Relaxed crystal structures

V5Ir3 (P-4m2), relaxed in r2SCAN:
{"group": "P-4m2", "cell": {"a": 4.739, "c": 4.844}, "sites": [["Ir", "1a", 0, 0, 0], ["V", "1d", 0, 0, 0.5], ["Ir", "2g", 0, 0.5, 0.7268], ["V", "4k", 0.2548, 0.5, 0.2407]]}

V5IrSi2 (P-4m2), relaxed in r2SCAN:
{"group": "P-4m2", "cell": {"a": 4.635, "c": 4.757}, "sites": [["Ir", "1a", 0, 0, 0], ["V", "1d", 0, 0, 0.5], ["Si", "2g", 0, 0.5, 0.7408], ["V", "4k", 0.2513, 0.5, 0.253]]}

V2IrSi (Ama2), relaxed in r2SCAN:
{"group": "Ama2", "cell": {"a": 4.554, "b": 6.764, "c": 6.767}, "sites": [["V", "4a", 0, 0, 0.25], ["V", "4b", 0.25, 0.6092, 0.3742], ["Ir", "4b", 0.25, 0.3622, 0.1223], ["Si", "4b", 0.25, 0.2503, 0.504]]}

V5Co2Ir (P-4m2), relaxed in r2SCAN:
{"group": "P-4m2", "cell": {"a": 4.59, "c": 4.747}, "sites": [["Ir", "1a", 0, 0, 0], ["V", "1d", 0, 0, 0.5], ["Co", "2g", 0, 0.5, 0.7279], ["V", "4k", 0.2531, 0.5, 0.2429]]}

V5IrSi2 (Pmmm), relaxed in r2SCAN:
{"group": "Pmmm", "cell": {"a": 4.649, "b": 4.589, "c": 9.601}, "sites": [["Ir", "2q", 0, 0, 0.1337], ["V", "2q", 0, 0, 0.3809], ["Si", "1b", 0.5, 0, 0], ["Si", "1d", 0.5, 0, 0.5], ["Si", "2r", 0, 0.5, 0.2555], ["V", "2k", 0.2559, 0.5, 0], ["V", "2l", 0.2454, 0.5, 0.5], ["V", "4v", 0.5, 0.2534, 0.2525]]}

V5IrSi2 (C2), relaxed in r2SCAN:
{"group": "C2", "cell": {"a": 6.669, "b": 6.653, "c": 9.26, "beta": 90.24}, "sites": [["Ir", "4c", 0.8707, 0.124, 0.1256], ["V", "4c", 0.1221, 0.3728, 0.1259], ["Si", "4c", 0.7535, 0.501, 0.1275], ["V", "4c", 0.8736, 0.1199, 0.6248], ["V", "4c", 0.1228, 0.3708, 0.6262], ["Si", "4c", 0.7524, 0.4924, 0.6201], ["V", "2a", 0, 0.746, 0], ["V", "4c", -0.0003, 0.7463, 0.2467], ["V", "2b", 0, 0.7428, 0.5]]}

V9Ir3Si4 (P-4m2), relaxed in r2SCAN:
{"group": "P-4m2", "cell": {"a": 4.6, "c": 9.753}, "sites": [["Ir", "1a", 0, 0, 0], ["Ir", "2e", 0, 0, 0.2613], ["V", "1d", 0, 0, 0.5], ["Si", "2g", 0, 0.5, 0.3808], ["Si", "2g", 0, 0.5, 0.8747], ["V", "4k", 0.2569, 0.5, 0.1277], ["V", "4k", 0.2519, 0.5, 0.6214]]}

V9Ir3Si4 (I-42m), relaxed in r2SCAN:
{"group": "I-42m", "cell": {"a": 6.509, "c": 9.749}, "sites": [["Ir", "2a", 0, 0, 0], ["V", "2b", 0, 0, 0.5], ["Ir", "4e", 0, 0, 0.2613], ["Si", "8i", 0.2519, 0.2519, 0.3774], ["V", "16j", 0.3759, 0.1214, 0.1245]]}

V9Ir3Si4 (Pmm2), relaxed in r2SCAN:
{"group": "Pmm2", "cell": {"a": 4.571, "b": 9.565, "c": 4.711}, "sites": [["Ir", "2g", 0, 0.135, 0], ["V", "2g", 0, 0.3835, 0.0001], ["Si", "1a", 0, 0, 0.4997], ["Si", "1b", 0, 0.5, 0.5092], ["Si", "2h", 0.5, 0.2496, 1.0012], ["V", "1c", 0.5, 0, 0.2568], ["V", "1c", 0.5, 0, 0.746], ["Ir", "1d", 0.5, 0.5, 0.2609], ["V", "1d", 0.5, 0.5, 0.7645], ["V", "4i", 0.2525, 0.252, 0.5064]]}
